Relaxed structures from a DFT study of Be on Si's site in SiC (P63mc)

They can include metastable forms and reference structures, such as a clean host or a free molecule. Learned potentials proposed many of the starting structures, and made any amorphous part.

A periodic cell (BeC48Si47, charge -2), relaxed in r2SCAN:
96
Lattice="0 0 10.0772 9.2335 5.3309 0 0 10.6619 0" pbc="T T T"
Be 0.004 0.002 0.009
C -0.001 0 1.897
C 1.537 2.664 1.885
C 4.616 2.665 1.887
C -0.001 5.332 1.887
C 3.077 5.331 1.889
C 6.156 5.33 1.885
C 1.539 7.998 1.885
C 4.617 7.996 1.886
C 7.696 7.996 1.885
C 3.075 10.661 1.885
C 6.155 10.661 1.889
C 7.694 13.329 1.885
Si 3.07 1.773 2.511
Si 1.536 4.435 2.512
Si 4.622 4.444 2.512
Si 7.725 4.461 2.496
Si 3.071 7.113 2.511
Si 6.161 7.104 2.511
Si 9.232 7.07 2.497
Si 1.504 9.791 2.496
Si 4.608 9.775 2.511
Si 7.694 9.766 2.512
Si 6.159 12.442 2.512
Si 9.232 12.446 2.511
C -0.001 1.783 4.411
C 3.075 1.776 4.413
C 1.539 4.444 4.411
C 4.615 4.442 4.411
C 7.688 4.439 4.411
C -0.001 7.11 4.412
C 3.079 7.108 4.411
C 6.157 7.107 4.412
C 1.543 9.77 4.411
C 4.617 9.773 4.411
C 7.695 9.775 4.411
C 6.154 12.438 4.411
Si -0.001 0 5.037
Si 1.533 2.663 5.041
Si 4.614 2.664 5.038
Si 0.001 5.334 5.038
Si 3.079 5.332 5.038
Si 6.161 5.327 5.041
Si 1.54 8.004 5.041
Si 4.62 7.995 5.038
Si 7.701 7.994 5.041
Si 3.072 10.657 5.041
Si 6.156 10.661 5.038
Si 7.694 13.334 5.041
C 0 0 6.917
C 1.537 2.664 6.924
C 4.614 2.664 6.927
C 0.001 5.335 6.926
C 3.078 5.331 6.926
C 6.158 5.33 6.924
C 1.539 7.999 6.924
C 4.619 7.995 6.926
C 7.697 7.996 6.924
C 3.075 10.661 6.924
C 6.156 10.662 6.926
C 7.696 13.33 6.924
Si 1.527 0.881 7.601
Si 0.001 3.552 7.562
Si 3.073 3.551 7.566
Si 6.16 3.556 7.562
Si 1.541 6.227 7.566
Si 4.624 6.216 7.566
Si 7.708 6.213 7.6
Si 0.001 8.899 7.6
Si 3.076 8.887 7.562
Si 6.162 8.882 7.565
Si 4.612 11.547 7.566
Si 7.696 11.558 7.566
C 1.544 0.892 9.449
C 7.69 6.225 9.448
C 0.003 8.88 9.448
C 0.001 3.555 9.453
C 3.078 3.559 9.457
C 6.159 3.555 9.453
C 1.545 6.218 9.457
C 4.615 6.217 9.457
C 3.078 8.886 9.453
C 6.157 8.89 9.457
C 4.622 11.548 9.457
C 7.691 11.55 9.457
Si 1.532 2.623 10.062
Si 4.619 2.667 10.07
Si 0 5.329 10.07
Si 3.078 5.331 10.073
Si 6.197 5.348 10.062
Si 1.505 8.023 10.062
Si 4.614 7.998 10.069
Si 7.701 7.955 10.061
Si 3.038 10.679 10.062
Si 6.156 10.662 10.073
Si 7.73 13.355 10.062

A periodic cell (BeC48Si47), relaxed in r2SCAN:
96
Lattice="0 0 10.0772 9.2335 5.3309 0 0 10.6619 0" pbc="T T T"
Si 1.55 2.632 0.003
Si 0.006 5.332 0.006
Si 3.085 5.334 0.012
Si 6.186 5.317 0.011
Si 1.529 8.037 0.008
Si 4.626 7.992 0.008
Si 7.739 7.966 0.015
Si 3.054 10.675 0.003
Si 6.168 10.657 0.012
Si 4.62 13.323 0.006
Si 7.714 13.341 0.003
Be 0.118 10.64 0.085
C 1.539 2.661 1.89
C -0.001 5.327 1.892
C 3.074 5.33 1.894
C 6.153 5.326 1.893
C 9.227 5.33 1.884
C 1.534 8.001 1.891
C 4.613 7.994 1.892
C 7.698 7.99 1.895
C 3.073 10.661 1.89
C 6.154 10.656 1.894
C 4.615 13.324 1.891
C 7.691 13.324 1.889
Si 0.009 1.744 2.513
Si 3.075 1.774 2.524
Si 1.536 4.434 2.524
Si 4.618 4.44 2.523
Si 3.072 7.111 2.523
Si 6.158 7.102 2.521
Si 1.515 9.791 2.511
Si 4.611 9.773 2.523
Si 7.698 9.767 2.526
Si 6.158 12.439 2.522
Si 9.23 12.441 2.52
Si 7.722 15.114 2.505
C 1.535 4.438 4.417
C 4.61 4.436 4.415
C 3.074 7.103 4.416
C 6.153 7.103 4.415
C 9.231 7.111 4.414
C 1.54 9.767 4.413
C 4.612 9.768 4.416
C 7.691 9.771 4.418
C 3.072 12.434 4.417
C 6.149 12.433 4.415
C 9.229 12.435 4.414
C 7.687 15.097 4.41
Si 1.532 2.658 5.046
Si 3.072 5.326 5.042
Si 6.154 5.321 5.034
Si 1.533 7.998 5.039
Si 4.614 7.991 5.04
Si 7.697 7.988 5.038
Si 3.068 10.656 5.044
Si 6.149 10.656 5.043
Si 9.23 10.659 5.042
Si 4.608 13.32 5.043
Si 7.687 13.326 5.037
Si 9.229 15.989 5.028
C 1.534 2.66 6.93
C 3.073 5.327 6.931
C 6.148 5.322 6.92
C 1.534 7.997 6.925
C 4.613 7.992 6.928
C 7.694 7.992 6.926
C -0.001 10.657 6.912
C 3.07 10.657 6.929
C 6.151 10.655 6.931
C 9.23 10.659 6.93
C 4.609 13.32 6.931
C 7.687 13.322 6.921
Si 1.521 0.88 7.595
Si -0.001 3.547 7.562
Si 3.067 3.548 7.566
Si 1.531 6.223 7.563
Si 4.614 6.214 7.562
Si 7.691 6.202 7.564
Si 3.07 8.884 7.562
Si 6.155 8.874 7.562
Si 4.606 11.541 7.566
Si 7.689 11.548 7.563
Si 6.148 14.207 7.557
Si 9.216 14.219 7.578
C 7.654 6.223 9.424
C 6.151 14.207 9.45
C 9.212 14.211 9.435
C 1.53 0.888 9.452
C 0.012 3.554 9.454
C 3.077 3.561 9.458
C 1.537 6.236 9.455
C 4.616 6.22 9.454
C 3.083 8.889 9.454
C 6.168 8.87 9.456
C 4.618 11.539 9.457
C 7.694 11.544 9.456

A periodic cell (BeC48Si47, atomic moments summing to 1.2 μB), relaxed in r2SCAN:
96
Lattice="0 0 10.0772 9.2335 5.3309 0 0 10.6619 0" pbc="T T T"
Si 4.614 2.663 0.001
Si 0.002 5.332 0
Si 3.083 5.33 0.004
Si 6.177 5.324 0.01
Si 1.541 8.016 0.004
Si 4.619 7.997 0
Si 7.714 7.989 0.004
Be 0.077 10.699 0.046
Si 6.158 10.666 0.004
Si 7.701 13.348 0.01
C 1.534 2.659 1.881
C 4.614 2.663 1.889
C -0.001 5.329 1.887
C 3.076 5.329 1.889
C 6.151 5.328 1.894
C 9.211 5.318 1.899
C 1.536 7.993 1.89
C 4.615 7.996 1.887
C 7.69 7.996 1.889
C 3.07 10.661 1.881
C 6.153 10.661 1.889
C 7.69 13.324 1.895
Si 3.071 1.773 2.512
Si 1.536 4.435 2.513
Si 4.615 4.439 2.522
Si 7.702 4.446 2.518
Si 3.075 7.108 2.518
Si 6.154 7.105 2.518
Si 9.229 7.087 2.493
Si 1.518 9.78 2.494
Si 4.609 9.774 2.514
Si 7.693 9.772 2.518
Si 6.152 12.439 2.522
Si 9.229 12.438 2.519
C 0 1.776 4.408
C 3.079 1.778 4.408
C 1.538 4.444 4.41
C 4.615 4.443 4.417
C 7.689 4.44 4.424
C 3.076 7.11 4.414
C 6.155 7.106 4.414
C 1.536 9.775 4.408
C 4.617 9.773 4.41
C 7.695 9.772 4.413
C 6.155 12.437 4.417
C 9.231 12.44 4.415
Si 0 0.001 5.032
Si 1.539 2.665 5.029
Si 4.616 2.666 5.039
Si 0.001 5.332 5.036
Si 3.077 5.333 5.037
Si 6.158 5.33 5.043
Si 1.536 8.003 5.033
Si 4.618 7.997 5.036
Si 7.698 7.992 5.033
Si 3.077 10.663 5.029
Si 6.157 10.66 5.037
Si 7.694 13.33 5.043
C 0.007 0.005 6.92
C 1.54 2.668 6.916
C 4.616 2.665 6.926
C 0.001 5.333 6.924
C 3.078 5.334 6.926
C 6.157 5.33 6.933
C 1.541 8.003 6.925
C 4.618 7.997 6.924
C 7.701 7.996 6.924
C 3.079 10.662 6.916
C 6.158 10.662 6.926
C 7.694 13.33 6.933
Si 1.544 0.892 7.575
Si 0.007 3.555 7.552
Si 3.077 3.555 7.555
Si 6.155 3.554 7.562
Si 1.539 6.226 7.553
Si 4.621 6.221 7.559
Si 7.71 6.215 7.57
Si 0.003 8.902 7.572
Si 3.081 8.89 7.553
Si 6.161 8.882 7.553
Si 4.616 11.549 7.555
Si 7.698 11.553 7.56
C 1.534 0.887 9.434
C 0.004 3.557 9.446
C 3.073 3.554 9.449
C 1.54 6.221 9.448
C 7.659 6.24 9.441
C -0.001 8.848 9.444
C 3.081 8.887 9.446
C 6.157 8.885 9.447
C 4.614 11.545 9.448
C 6.152 3.551 9.454
C 4.619 6.222 9.453
C 7.697 11.55 9.453
Si 1.533 2.639 10.067
Si 3.051 10.669 10.067

A periodic cell (BeC48Si47, charge +2), relaxed in r2SCAN:
96
Lattice="0 0 10.0772 9.2335 5.3309 0 0 10.6619 0" pbc="T T T"
Be 0.082 0.048 0.032
Si 4.62 2.673 0.009
Si 0.006 5.346 0.008
Si 3.09 5.339 0.013
Si 6.188 5.331 0.02
Si 1.546 8.027 0.009
Si 4.629 8.001 0.008
Si 7.721 7.995 0.009
Si 6.163 10.676 0.012
Si 7.708 13.359 0.019
C 1.533 2.665 1.884
C 4.613 2.671 1.893
C 3.075 5.334 1.893
C 6.147 5.337 1.901
C 9.205 5.323 1.909
C 1.536 7.997 1.893
C 4.612 8.005 1.891
C 7.687 8.005 1.893
C 3.069 10.67 1.884
C 6.151 10.671 1.892
C 9.232 10.665 1.891
C 7.689 13.328 1.901
Si 3.075 1.784 2.519
Si 1.539 4.446 2.521
Si 4.616 4.447 2.531
Si 7.698 4.451 2.524
Si 3.081 7.114 2.526
Si 6.155 7.114 2.526
Si 9.231 7.103 2.494
Si 1.528 9.784 2.491
Si 4.614 9.783 2.521
Si 7.694 9.783 2.526
Si 6.153 12.448 2.531
Si 9.232 12.445 2.526
C 3.076 1.786 4.412
C 7.686 4.447 4.43
C 1.536 4.451 4.414
C 4.613 4.451 4.423
C 3.076 7.116 4.419
C 6.152 7.115 4.42
C 9.23 7.113 4.413
C 1.533 9.782 4.41
C 4.614 9.782 4.414
C 7.692 9.783 4.418
C 6.152 12.447 4.423
C 9.23 12.447 4.42
Si 1.539 2.675 5.031
Si 4.613 2.674 5.045
Si 3.075 5.341 5.043
Si 6.154 5.339 5.046
Si 9.231 5.339 5.03
Si 1.534 8.008 5.035
Si 4.615 8.007 5.04
Si 7.693 8.003 5.034
Si 3.076 10.673 5.031
Si 6.154 10.671 5.043
Si 9.232 10.671 5.041
Si 7.693 13.337 5.047
C 0.006 0.011 6.922
C 1.536 2.675 6.92
C 4.615 2.673 6.929
C 0.001 5.342 6.928
C 3.079 5.341 6.93
C 6.158 5.337 6.938
C 1.542 8.01 6.93
C 4.62 8.004 6.928
C 7.701 8.004 6.927
C 3.076 10.668 6.92
C 6.157 10.671 6.93
C 7.694 13.338 6.939
Si 1.543 0.901 7.575
Si 0.003 3.565 7.554
Si 3.075 3.563 7.557
Si 6.152 3.56 7.567
Si 1.538 6.231 7.558
Si 4.62 6.229 7.564
Si 7.709 6.225 7.574
Si 0.003 8.907 7.578
Si 3.082 8.896 7.554
Si 6.158 8.891 7.556
Si 4.614 11.557 7.558
Si 7.696 11.56 7.565
C 1.526 0.891 9.437
C 0.003 3.564 9.449
C 3.074 3.56 9.449
C 3.083 8.893 9.448
C 6.158 8.891 9.449
C 4.61 11.551 9.45
C 6.153 3.557 9.457
C 1.542 6.229 9.451
C 4.621 6.227 9.455
C 7.672 6.239 9.45
C 7.697 11.557 9.456
C 9.232 14.197 9.453
Si 1.539 2.655 10.073
Si 3.059 10.676 10.073

A periodic cell (BeC48Si47, charge -1, atomic moments summing to 0.6 μB), relaxed in r2SCAN:
96
Lattice="0 0 10.0772 9.2335 5.3309 0 0 10.6619 0" pbc="T T T"
Si 6.18 5.324 0
Si 7.729 7.977 0.005
Be 0.094 10.644 0.051
C 1.543 2.667 1.885
C 4.621 2.667 1.883
C 0.004 5.333 1.884
C 3.081 5.335 1.885
C 6.16 5.332 1.887
C 9.232 5.339 1.894
C 1.539 8.005 1.883
C 4.618 8 1.884
C 7.701 7.997 1.89
C 3.077 10.666 1.883
C 6.158 10.663 1.885
C 7.698 13.331 1.883
Si 0.008 1.748 2.505
Si 3.077 1.778 2.512
Si 1.54 4.439 2.511
Si 4.623 4.445 2.512
Si 0.001 7.115 2.51
Si 3.074 7.115 2.511
Si 6.16 7.108 2.512
Si 1.513 9.796 2.5
Si 4.612 9.779 2.512
Si 7.698 9.772 2.514
Si 6.163 12.445 2.511
Si 7.727 15.121 2.501
C 0.003 1.785 4.413
C 3.078 1.779 4.41
C 1.54 4.444 4.409
C 4.618 4.444 4.409
C 7.694 4.443 4.411
C 0.002 7.111 4.408
C 3.079 7.11 4.408
C 6.158 7.11 4.41
C 1.544 9.775 4.41
C 4.617 9.775 4.409
C 7.696 9.776 4.411
C 6.157 12.441 4.408
Si 0.003 0.003 5.034
Si 1.538 2.665 5.039
Si 4.617 2.665 5.034
Si 0.003 5.335 5.034
Si 3.079 5.333 5.033
Si 6.163 5.329 5.033
Si 1.54 8.006 5.034
Si 4.619 7.998 5.032
Si 7.703 7.995 5.035
Si 3.074 10.662 5.037
Si 6.156 10.664 5.033
Si 7.696 13.335 5.035
C 1.54 2.667 6.923
C 4.615 2.665 6.922
C 0.002 5.335 6.922
C 3.079 5.333 6.921
C 6.154 5.329 6.919
C 1.541 8.001 6.919
C 4.619 7.998 6.921
C 7.699 8 6.922
C 0.007 10.662 6.917
C 3.078 10.663 6.921
C 6.158 10.663 6.922
C 7.694 13.328 6.918
Si 1.534 0.887 7.593
Si 0.007 3.555 7.556
Si 3.076 3.554 7.559
Si 1.54 6.229 7.556
Si 4.62 6.22 7.554
Si 7.705 6.21 7.561
Si 3.077 8.89 7.556
Si 6.161 8.883 7.554
Si 4.614 11.548 7.558
Si 7.697 11.556 7.557
Si 6.158 14.214 7.552
Si 9.23 14.225 7.58
C 1.544 0.899 9.446
C 0.013 3.558 9.449
C 1.544 6.231 9.45
C 4.621 6.225 9.448
C 7.65 6.239 9.421
C 3.08 8.892 9.448
C 6.164 8.878 9.448
C 6.159 14.212 9.445
C 9.22 14.212 9.434
C 3.084 3.563 9.451
C 4.623 11.545 9.451
C 7.696 11.547 9.45
Si 1.547 2.635 10.068
Si 0.006 5.334 10.072
Si 3.085 5.335 10.075
Si 1.519 8.033 10.07
Si 4.618 8 10.073
Si 3.049 10.68 10.067
Si 6.165 10.661 10.076
Si 4.623 13.328 10.071
Si 7.721 13.345 10.068

A periodic cell (BeC48Si47, charge +1, atomic moments summing to 0.6 μB), relaxed in r2SCAN:
96
Lattice="0 0 10.0772 9.2335 5.3309 0 0 10.6619 0" pbc="T T T"
Si 0.004 5.333 0.007
Si 3.087 5.328 0.012
Si 6.179 5.317 0.02
Si 1.542 8.02 0.011
Si 4.624 7.994 0.008
Si 7.724 7.988 0.014
Si 6.162 10.665 0.012
Si 4.618 13.325 0.008
Si 7.709 13.345 0.015
Be 0.119 10.664 0.063
C 1.536 2.655 1.884
C 3.076 5.324 1.893
C 6.151 5.324 1.899
C 1.535 7.988 1.893
C 4.613 7.993 1.891
C 7.69 7.992 1.893
C 3.07 10.658 1.885
C 6.151 10.658 1.892
C 9.232 10.654 1.891
C 4.614 13.322 1.892
C 7.691 13.319 1.897
C 9.213 15.978 1.899
Si 0 1.756 2.499
Si 1.538 4.434 2.521
Si 4.618 4.437 2.529
Si 3.078 7.105 2.525
Si 6.155 7.102 2.524
Si 1.524 9.777 2.501
Si 4.612 9.771 2.521
Si 7.694 9.77 2.525
Si 3.075 12.434 2.52
Si 6.155 12.438 2.528
Si 9.231 12.435 2.526
Si 7.706 15.104 2.522
C 1.534 4.438 4.413
C 4.611 4.438 4.42
C 3.073 7.104 4.418
C 6.151 7.102 4.417
C 9.23 7.102 4.409
C 1.534 9.77 4.411
C 4.612 9.769 4.414
C 7.691 9.769 4.417
C 3.075 12.435 4.412
C 6.151 12.434 4.42
C 9.228 12.434 4.419
C 7.686 15.098 4.425
Si 1.534 2.659 5.035
Si 3.071 5.327 5.042
Si 6.152 5.324 5.044
Si 1.53 7.997 5.038
Si 4.612 7.992 5.04
Si 7.693 7.987 5.034
Si 3.071 10.659 5.035
Si 6.151 10.656 5.042
Si 9.229 10.657 5.041
Si 4.61 13.322 5.044
Si 7.689 13.325 5.046
Si 9.229 15.989 5.035
C 1.535 2.662 6.921
C 3.075 5.329 6.929
C 6.154 5.325 6.933
C 1.538 7.998 6.928
C 4.615 7.993 6.927
C 7.697 7.993 6.924
C 0.005 10.661 6.922
C 3.075 10.657 6.921
C 6.155 10.659 6.929
C 9.232 10.66 6.928
C 4.613 13.323 6.93
C 7.692 13.326 6.934
Si 1.535 0.887 7.583
Si 0.001 3.55 7.556
Si 3.071 3.549 7.56
Si 1.533 6.221 7.559
Si 4.614 6.216 7.562
Si 7.702 6.209 7.567
Si 3.075 8.885 7.558
Si 6.155 8.877 7.556
Si 4.61 11.543 7.559
Si 7.692 11.548 7.564
Si 6.15 14.209 7.565
Si 9.228 14.225 7.581
C 1.529 0.883 9.443
C 0.006 3.553 9.448
C 7.647 6.24 9.436
C 3.081 8.885 9.45
C 6.157 8.88 9.449
C 9.227 14.19 9.45
C 3.073 3.551 9.452
C 1.54 6.221 9.451
C 4.618 6.219 9.455
C 4.612 11.543 9.451
C 7.696 11.545 9.456
C 6.153 14.208 9.456
Si 1.54 2.639 10.074
Si 3.058 10.669 10.076

A periodic cell (BeC48Si47, charge -2), relaxed in r2SCAN:
96
Lattice="0 0 10.0772 9.2335 5.3309 0 0 10.6619 0" pbc="T T T"
Si 0 0.007 0.048
Si 1.532 2.661 0.047
Si 4.614 2.668 0.006
Si 0 5.322 0.006
Si 3.079 5.326 0.006
Si 6.164 5.336 0.006
Si 1.534 7.997 0.006
Si 4.621 7.999 0.006
Si 7.702 7.992 0.048
Si 3.07 10.666 0.006
Si 6.154 10.657 0.007
Si 7.699 13.329 0.006
C 1.542 2.667 1.89
C 3.077 5.334 1.892
C 6.157 5.332 1.889
C 1.541 7.992 1.892
C 4.612 7.995 1.892
C 7.691 7.998 1.89
C -0.001 10.655 1.889
C 3.074 10.662 1.889
C 6.153 10.665 1.893
C 9.232 10.659 1.889
C 4.619 13.324 1.892
C 7.69 13.324 1.892
Si 3.036 1.792 2.506
Si 1.531 4.399 2.506
Si 4.618 4.443 2.512
Si 7.726 4.467 2.506
Si 3.076 7.107 2.514
Si 6.193 7.123 2.506
Be 9.226 7.107 2.522
Si 7.698 9.731 2.506
Si 1.503 9.797 2.506
Si 4.61 9.775 2.512
Si 6.153 12.437 2.514
Si 9.231 12.433 2.512
C 3.075 1.777 4.411
C 1.539 4.44 4.41
C 4.616 4.442 4.412
C 7.695 4.443 4.41
C -0.001 7.107 4.412
C 3.078 7.108 4.413
C 6.157 7.109 4.41
C 9.232 7.107 4.419
C 1.536 9.773 4.41
C 4.616 9.774 4.413
C 7.694 9.771 4.41
C 6.155 12.439 4.413
Si 0 0.04 5.013
Si 1.504 2.645 5.014
Si 4.61 2.662 5.03
Si 0.001 5.323 5.028
Si 3.072 5.327 5.03
Si 6.162 5.335 5.027
Si 1.538 8.003 5.03
Si 4.624 7.994 5.03
Si 7.729 7.977 5.014
Si 3.071 10.665 5.028
Si 6.162 10.658 5.03
Si 7.696 13.335 5.03
C 1.544 2.668 6.924
C 4.617 2.666 6.923
C 0 5.328 6.923
C 3.079 5.331 6.923
C 6.158 5.332 6.923
C 1.538 7.994 6.923
C 4.616 7.997 6.923
C 7.69 7.999 6.924
C 0 10.655 6.924
C 3.075 10.662 6.923
C 6.154 10.662 6.923
C 7.694 13.326 6.923
Si 1.532 0.893 7.563
Si 0.001 3.545 7.563
Si 3.074 3.552 7.561
Si 6.157 3.556 7.556
Si 1.539 6.217 7.557
Si 4.62 6.22 7.557
Si 7.703 6.224 7.563
Si 0.001 8.889 7.56
Si 3.077 8.886 7.557
Si 6.161 8.882 7.56
Si 7.696 11.549 7.557
Si 4.615 11.551 7.556
C 3.08 3.554 9.448
C 0.001 8.884 9.448
C 6.157 8.886 9.448
C 1.538 0.89 9.454
C 0.001 3.552 9.454
C 6.158 3.555 9.451
C 1.541 6.218 9.452
C 4.619 6.221 9.452
C 7.699 6.221 9.454
C 3.078 8.884 9.452
C 7.694 11.55 9.451
C 4.617 11.552 9.451

A periodic cell (BeC48Si47), relaxed in r2SCAN:
96
Lattice="0 0 10.0772 9.2335 5.3309 0 0 10.6619 0" pbc="T T T"
Si 0.001 0.013 0.013
Si 1.535 2.662 0.033
Si 7.712 7.986 0.005
C 1.531 2.666 1.883
C 0.006 5.327 1.877
C 3.074 5.338 1.879
C 6.146 5.325 1.876
C 1.529 8.008 1.877
C 4.607 8.001 1.877
C 7.644 7.998 1.857
C 6.157 10.65 1.876
C 3.074 10.669 1.877
C 4.616 13.32 1.878
C 7.691 13.318 1.878
C 9.203 15.972 1.862
Si 3.053 1.795 2.512
Si 1.546 4.412 2.51
Si 4.618 4.442 2.515
Si 7.703 4.456 2.514
Si 0.001 7.107 2.515
Si 3.081 7.111 2.519
Si 6.173 7.098 2.519
Si 7.729 9.747 2.522
Si 1.526 9.815 2.519
Si 4.618 9.774 2.515
Si 6.162 12.438 2.518
Be 0.088 1.788 2.583
C 0.008 1.782 4.403
C 3.075 1.777 4.404
C 1.537 4.443 4.403
C 4.611 4.441 4.406
C 7.692 4.446 4.405
C 3.075 7.11 4.406
C 6.157 7.106 4.408
C 1.538 9.782 4.404
C 4.618 9.772 4.406
C 7.7 9.769 4.406
C 6.155 12.438 4.406
C 9.231 12.443 4.405
Si 1.512 2.653 5.024
Si 4.605 2.662 5.032
Si 0.002 5.33 5.029
Si 3.067 5.327 5.032
Si 6.15 5.328 5.028
Si 9.225 5.363 5.018
Si 1.533 8.004 5.029
Si 4.618 7.992 5.029
Si 7.721 7.975 5.019
Si 3.075 10.665 5.031
Si 6.158 10.657 5.029
Si 7.69 13.333 5.03
C 0 0.002 6.916
C 1.54 2.666 6.923
C 4.615 2.665 6.918
C 0 5.332 6.916
C 3.076 5.331 6.918
C 6.153 5.33 6.915
C 1.538 7.999 6.916
C 4.618 7.996 6.916
C 7.696 7.994 6.915
C 3.08 10.662 6.917
C 6.157 10.659 6.915
C 7.695 13.329 6.916
Si 6.152 3.552 7.547
Si 1.536 6.221 7.548
Si 4.614 6.217 7.547
Si 7.693 6.217 7.55
Si 3.078 8.884 7.546
Si 6.161 8.879 7.545
Si 4.618 11.549 7.548
Si 7.695 11.551 7.547
Si 9.231 14.222 7.546
Si 1.538 0.89 7.555
Si 0.001 3.552 7.553
Si 3.071 3.551 7.553
C 1.539 0.889 9.447
C 0.002 3.553 9.445
C 3.076 3.552 9.442
C 1.54 6.222 9.444
C 4.616 6.22 9.441
C 7.691 6.215 9.439
C 0 8.886 9.437
C 3.08 8.886 9.441
C 6.156 8.883 9.437
C 4.62 11.549 9.443
C 7.697 11.55 9.441
C 6.157 14.214 9.442
Si 4.614 2.667 10.07
Si 0.004 5.327 10.069
Si 3.079 5.327 10.071
Si 6.157 5.331 10.068
Si 1.54 8.004 10.067
Si 4.623 7.996 10.069
Si 3.078 10.665 10.069
Si 6.164 10.656 10.066
Si 7.699 13.331 10.069

A periodic cell (BeC48Si47, atomic moments summing to 1.2 μB), relaxed in r2SCAN:
96
Lattice="0 0 10.0772 9.2335 5.3309 0 0 10.6619 0" pbc="T T T"
Si 0.007 0.023 0.014
Si 1.546 2.668 0.019
Si 6.157 5.331 0.001
Si 1.542 7.999 0
Si 4.62 7.995 0.002
Si 7.718 7.99 0.015
Si 6.16 10.663 -0.001
Si 7.694 13.33 0.003
C 1.53 2.661 1.875
C 0.001 5.332 1.883
C 3.072 5.33 1.883
C 6.151 5.329 1.888
C 1.537 7.995 1.887
C 4.614 7.998 1.889
C 7.657 8.014 1.883
C 3.078 10.662 1.884
C 6.153 10.661 1.886
C 4.612 13.323 1.883
C 7.694 13.324 1.889
C 9.229 15.945 1.882
Si 3.05 1.784 2.506
Si 1.532 4.415 2.506
Si 4.613 4.441 2.517
Si 7.696 4.458 2.529
Si 3.08 7.105 2.523
Si 6.173 7.102 2.528
Si 1.54 9.792 2.529
Si 4.617 9.772 2.521
Si 7.711 9.763 2.527
Si 6.154 12.442 2.523
Si 9.232 12.439 2.522
Be 0.067 1.826 2.551
C 3.076 1.775 4.405
C 1.536 4.441 4.405
C 4.613 4.441 4.411
C 3.075 7.109 4.415
C 6.147 7.104 4.419
C 9.213 7.095 4.423
C 1.536 9.773 4.418
C 4.614 9.773 4.415
C 7.693 9.771 4.418
C 6.154 12.436 4.415
C 9.231 12.437 4.415
C 7.686 15.099 4.419
Si 1.522 2.655 5.001
Si 4.611 2.663 5.032
Si 0.001 5.327 5.034
Si 3.073 5.327 5.032
Si 6.151 5.328 5.04
Si 9.225 5.343 5.025
Si 1.535 7.998 5.039
Si 4.616 7.996 5.04
Si 7.701 7.983 5.024
Si 3.074 10.665 5.035
Si 6.156 10.657 5.039
Si 7.694 13.326 5.041
C 1.534 2.662 6.912
C 0.001 5.329 6.924
C 3.077 5.332 6.919
C 6.154 5.329 6.928
C 9.232 5.329 6.93
C 1.537 7.997 6.928
C 4.615 7.997 6.929
C 7.694 7.995 6.929
C 3.077 10.663 6.924
C 6.156 10.659 6.928
C 4.617 13.325 6.919
C 7.694 13.324 6.929
Si 3.078 3.554 7.545
Si 1.538 0.891 7.554
Si 0.003 3.55 7.554
Si 6.154 3.553 7.557
Si 1.54 6.219 7.554
Si 4.616 6.219 7.556
Si 7.694 6.218 7.558
Si -0.001 8.888 7.558
Si 3.078 8.887 7.556
Si 6.16 8.882 7.558
Si 7.697 11.548 7.556
Si 4.617 11.55 7.554
C 1.545 0.892 9.45
C 3.082 3.556 9.436
C 1.541 6.221 9.449
C 4.62 11.55 9.449
C 0.007 3.556 9.45
C 6.158 3.554 9.451
C 4.619 6.221 9.451
C 7.696 6.22 9.454
C 0.002 8.887 9.458
C 3.081 8.887 9.451
C 6.16 8.884 9.457
C 7.698 11.551 9.452
Si 4.616 2.666 10.073
Si 0.004 5.331 10.075
Si 3.079 5.329 10.073
Si 3.08 10.664 10.075

A periodic cell (BeC48Si47, charge +2), relaxed in r2SCAN:
96
Lattice="0 0 10.0772 9.2335 5.3309 0 0 10.6619 0" pbc="T T T"
Si 0.014 0.036 0.021
Si 1.552 2.68 0.018
Si 4.622 2.676 -0.001
Si 0.008 5.347 0.001
Si 6.16 5.339 0.006
Si 1.548 8.011 0.003
Si 4.628 8 0.006
Si 7.729 7.999 0.02
Si 6.168 10.674 0.002
Si 7.698 13.345 0.007
C 1.52 2.668 1.879
C 4.606 2.668 1.885
C 3.072 5.336 1.884
C 6.15 5.335 1.891
C 1.537 8.003 1.888
C 4.613 8.005 1.891
C 7.66 8.02 1.893
C 3.075 10.67 1.886
C 6.15 10.669 1.888
C 9.231 10.671 1.887
C 7.691 13.33 1.891
C 9.228 15.965 1.893
Be 0.075 1.83 2.537
Si 3.056 1.79 2.514
Si 1.536 4.434 2.514
Si 4.617 4.45 2.526
Si 7.701 4.47 2.536
Si 0.001 7.123 2.529
Si 3.084 7.115 2.533
Si 6.179 7.108 2.538
Si 1.541 9.803 2.533
Si 4.622 9.778 2.53
Si 7.715 9.773 2.534
Si 6.157 12.451 2.533
C 3.072 1.782 4.41
C 1.533 4.45 4.41
C 4.611 4.446 4.415
C 7.683 4.443 4.423
C 3.073 7.114 4.419
C 6.143 7.11 4.425
C 9.208 7.102 4.436
C 1.534 9.779 4.421
C 4.612 9.779 4.42
C 7.689 9.781 4.423
C 6.15 12.444 4.419
C 9.229 12.447 4.418
Si 1.524 2.668 5.003
Si 4.609 2.671 5.041
Si 3.072 5.334 5.04
Si 6.145 5.333 5.048
Si 9.221 5.343 5.028
Si 1.533 8.004 5.045
Si 4.61 8.002 5.048
Si 7.69 7.995 5.027
Si 3.072 10.67 5.041
Si 6.149 10.667 5.045
Si 9.23 10.67 5.041
Si 7.689 13.333 5.047
C 1.53 2.668 6.919
C 4.615 2.67 6.924
C 0 5.339 6.929
C 3.074 5.338 6.923
C 6.151 5.337 6.931
C 9.231 5.34 6.935
C 1.538 8.006 6.933
C 4.614 8.003 6.934
C 7.693 8.002 6.935
C 3.078 10.67 6.929
C 6.157 10.668 6.933
C 7.693 13.335 6.933
Si 3.081 3.563 7.548
Si 1.541 0.896 7.554
Si 0.001 3.563 7.552
Si 6.152 3.561 7.561
Si 1.539 6.229 7.556
Si 4.613 6.224 7.561
Si 7.689 6.224 7.561
Si 3.079 8.893 7.56
Si 6.155 8.891 7.558
Si 4.618 11.557 7.558
Si 7.695 11.561 7.558
Si 9.232 14.227 7.559
C 3.08 3.563 9.439
C 1.547 0.901 9.454
C 0.008 3.566 9.453
C 6.159 3.562 9.453
C 1.541 6.231 9.45
C 4.62 6.227 9.454
C 7.698 6.227 9.459
C 0.004 8.898 9.46
C 3.084 8.893 9.454
C 6.164 8.891 9.461
C 4.622 11.558 9.452
C 7.7 11.562 9.453
Si 3.082 5.341 10.076
Si 3.089 10.67 10.076
